Relaxed surfaces of MgHg7Te8 (P-4m2)

Miller indices refer to the conventional cell with roughly a = 4.6 Å, c = 26.0 Å. A slab's termination, or an adsorbate's site, needn't be the most stable one. Unless it was free, the lattice is the bulk crystal's, which may come from another functional.

A (001) slab (14 Hg, 2 Mg and 16 Te atoms), relaxed in r2SCAN+rVV10 with the first 22 atoms held:
32
Lattice="6.5214 0 0 0 6.5214 0 0 0 40.3361" pbc="T T F"
Te 1.63 1.63 12.058
Te 4.891 4.891 12.058
Hg 3.261 0 13.691
Hg 0 3.261 13.691
Te 4.891 1.63 15.325
Te 1.63 4.891 15.325
Hg 0 0 16.959
Hg 3.261 3.261 16.959
Te 1.63 1.63 18.593
Te 4.891 4.891 18.593
Hg 3.261 0 20.227
Hg 0 3.261 20.227
Te 4.891 1.63 21.86
Te 1.63 4.891 21.86
Hg 0 0 23.495
Hg 3.261 3.261 23.495
Te 1.63 1.63 25.126
Te 4.891 4.891 25.126
Hg 3.261 0 26.758
Hg 0 3.261 26.758
Te 4.891 1.63 28.407
Te 1.63 4.891 28.407
Hg 3.261 0 8.563
Te 5.12 1.86 8.701
Te 1.401 4.662 8.701
Hg 0 0 10.399
Hg 3.261 3.261 10.399
Mg 0 0 29.987
Mg 3.261 3.261 29.987
Te 1.862 1.399 31.609
Te 4.66 5.122 31.609
Hg 0 3.261 31.714

A (001) slab (7 Hg, 1 Mg and 8 Te atoms), relaxed in r2SCAN+rVV10 with the first 10 atoms held:
16
Lattice="4.6113 0 0 0 4.6113 0 0 0 38.7025" pbc="T T F"
Te 2.306 0 12.061
Hg 0 0 13.696
Te 0 2.306 15.327
Hg 2.306 2.306 16.959
Te 2.306 0 18.608
Mg 0 0 20.168
Te 0 2.306 21.728
Hg 2.306 2.306 23.377
Te 2.306 0 25.009
Hg 0 0 26.64
Hg 0 0 7.037
Te 0 2.306 8.772
Hg 2.306 2.306 10.427
Te 0 2.306 28.237
Hg 2.306 2.306 29.976
Te 2.306 0 31.484

A (100) slab (21 Hg, 3 Mg and 24 Te atoms), relaxed in r2SCAN+rVV10 with the first 16 atoms held:
48
Lattice="4.6113 0 0 0 26.0161 0 0 0 25.8483" pbc="T T F"
Mg 0 0 11.771
Te 2.306 1.56 11.771
Hg 0 6.472 11.771
Te 2.306 8.107 11.771
Hg 0 13.008 11.771
Te 2.306 14.642 11.771
Hg 0 19.544 11.771
Te 2.306 21.175 11.771
Hg 2.306 3.209 14.077
Te 0 4.841 14.077
Hg 2.306 9.74 14.077
Te 0 11.374 14.077
Hg 2.306 16.276 14.077
Te 0 17.909 14.077
Hg 2.306 22.807 14.077
Te 0 24.456 14.077
Te 2.306 1.684 6.881
Te 2.306 8.177 6.926
Te 2.306 14.714 6.933
Te 2.306 21.282 6.958
Mg 0 0.454 7.697
Hg 0 6.873 7.761
Hg 0 13.412 7.771
Hg 0 19.972 7.786
Hg 2.306 3.067 9.314
Hg 2.306 9.601 9.327
Hg 2.306 16.141 9.335
Hg 2.306 22.699 9.367
Te 0 4.746 9.529
Te 0 11.278 9.53
Te 0 17.822 9.525
Te 0 24.404 9.505
Te 2.306 1.503 16.347
Te 2.306 8.021 16.324
Te 2.306 14.55 16.32
Te 2.306 21.074 16.309
Hg 0 6.344 16.505
Hg 0 12.874 16.513
Hg 0 19.407 16.515
Mg 0 25.941 16.474
Hg 2.306 23.238 18.038
Hg 2.306 3.65 18.103
Hg 2.306 10.155 18.084
Hg 2.306 16.685 18.08
Te 0 4.944 18.928
Te 0 11.456 18.92
Te 0 17.984 18.917
Te 0 24.53 18.862

A (118) slab (35 Hg, 5 Mg and 40 Te atoms), relaxed in r2SCAN+rVV10:
80
Lattice="6.5214 0 0 0 36.8415 0 0 0 23.6235" pbc="T T F"
Te 1.612 4.588 6.921
Te 1.613 9.212 6.948
Te 1.608 36.817 6.913
Te 1.614 13.826 6.987
Te 1.606 18.427 7.014
Te 1.626 23.043 7.014
Te 1.581 27.625 7.011
Te 1.526 32.269 7.05
Hg 2.921 2.286 7.738
Hg 2.906 6.893 7.757
Hg 2.913 11.511 7.797
Hg 2.919 16.124 7.834
Hg 2.838 29.96 7.825
Mg 2.879 34.537 7.764
Hg 2.907 20.729 7.852
Hg 2.915 25.351 7.87
Hg 0.174 4.576 9.321
Hg 0.187 9.194 9.35
Hg 0.247 36.806 9.349
Hg 0.18 13.81 9.386
Hg 0.209 18.417 9.432
Hg 0.117 23.035 9.36
Hg 0.219 27.648 9.445
Mg 0.084 32.219 9.415
Te 5.054 2.255 9.491
Te 5.041 6.887 9.511
Te 5.022 34.517 9.453
Te 5.042 11.5 9.554
Te 5.044 16.119 9.593
Te 5.035 20.711 9.611
Te 5.032 25.357 9.633
Te 5.003 29.935 9.569
Hg 3.339 2.25 11.736
Te 1.696 32.166 11.735
Hg 3.322 34.514 11.726
Te 1.703 4.568 11.753
Hg 3.334 6.884 11.771
Te 1.69 9.187 11.794
Hg 3.329 11.495 11.812
Te 1.69 13.802 11.829
Te 1.673 23.026 11.815
Mg 3.369 29.915 11.812
Te 1.673 36.805 11.808
Hg 3.334 16.105 11.852
Te 1.703 18.421 11.87
Hg 3.339 20.739 11.888
Hg 3.322 25.317 11.897
Te 1.696 27.665 11.888
Te 5.035 2.278 14.013
Te 5.044 6.87 14.03
Te 5.032 34.473 13.99
Te 5.042 11.489 14.07
Te 5.041 16.102 14.113
Te 5.054 20.734 14.132
Te 5.003 29.896 14.054
Hg 0.209 4.572 14.191
Hg 0.18 9.179 14.238
Te 5.022 25.314 14.17
Mg 0.084 27.612 14.209
Hg 0.219 32.183 14.179
Hg 0.187 13.795 14.274
Hg 0.174 18.413 14.302
Hg 0.247 23.024 14.275
Hg 0.117 36.795 14.263
Hg 2.907 2.26 15.771
Hg 2.919 6.865 15.79
Hg 2.913 11.478 15.826
Hg 2.838 29.871 15.799
Hg 2.915 34.48 15.753
Hg 2.906 16.096 15.866
Hg 2.921 20.703 15.885
Mg 2.879 25.294 15.86
Te 1.606 4.562 16.61
Te 1.614 9.163 16.636
Te 1.526 27.561 16.574
Te 1.581 32.206 16.613
Te 1.626 36.788 16.61
Te 1.613 13.778 16.675
Te 1.612 18.401 16.703
Te 1.608 23.014 16.711

A (201) slab (35 Hg, 5 Mg and 40 Te atoms), relaxed in r2SCAN+rVV10 with the first 30 atoms held:
80
Lattice="4.6113 0 0 0 52.2362 0 0 0 25.6592" pbc="T T F"
Te 0 50.071 10.756
Mg 0 25.507 10.893
Te 2.306 27.062 11.031
Hg 2.306 2.586 11.177
Te 0 4.212 11.321
Hg 0 31.955 11.465
Te 2.306 33.583 11.609
Hg 2.306 9.091 11.753
Te 0 10.719 11.898
Hg 0 38.465 12.042
Te 2.306 40.092 12.186
Hg 2.306 15.602 12.33
Te 0 17.228 12.474
Hg 0 44.975 12.619
Te 2.306 46.6 12.763
Hg 2.306 22.107 12.907
Te 0 23.75 13.052
Mg 0 51.422 13.19
Te 2.306 0.74 13.328
Hg 2.306 28.5 13.473
Te 0 30.126 13.618
Hg 0 5.633 13.762
Te 2.306 7.261 13.906
Hg 2.306 35.006 14.05
Te 0 36.634 14.194
Hg 0 12.143 14.338
Te 2.306 13.77 14.483
Hg 2.306 41.516 14.627
Te 0 43.143 14.771
Hg 0 18.653 14.915
Te 0 11.518 7.044
Te 2.306 40.925 7.339
Hg 2.306 10.208 7.674
Te 0 17.821 7.664
Hg 0 39.597 7.985
Te 2.306 47.211 7.988
Hg 2.306 16.465 8.348
Te 0 24.334 8.36
Te 2.306 1.42 8.572
Hg 0 45.85 8.667
Te 0 30.793 8.875
Hg 2.306 22.975 9.025
Te 2.306 7.799 9.101
Mg 0 0.11 9.203
Te 0 37.206 9.42
Hg 2.306 29.41 9.559
Hg 0 6.408 9.744
Hg 0 12.521 9.733
Te 2.306 14.166 9.899
Hg 2.306 35.772 10.047
Hg 2.306 41.896 10.014
Hg 0 18.986 10.229
Te 0 43.543 10.202
Te 2.306 20.628 10.5
Hg 2.306 48.402 10.54
Te 2.306 20.285 15.034
Hg 2.306 47.956 15.268
Te 0 49.643 15.318
Mg 0 25.102 15.537
Te 2.306 26.669 15.611
Te 0 3.732 15.841
Hg 2.306 2.094 15.939
Hg 0 31.819 16.024
Hg 0 38.693 16.048
Te 2.306 33.402 16.29
Hg 2.306 8.959 16.37
Hg 2.306 15.818 16.354
Te 0 10.509 16.58
Hg 0 45.148 16.683
Hg 2.306 22.315 16.926
Te 2.306 39.918 16.953
Te 0 17.043 17.242
Mg 0 51.554 17.299
Hg 2.306 28.829 17.406
Te 2.306 46.371 17.587
Hg 0 5.868 17.665
Te 0 23.521 17.831
Te 2.306 0.446 18.209
Te 0 30.028 18.268
Te 2.306 7.057 18.524
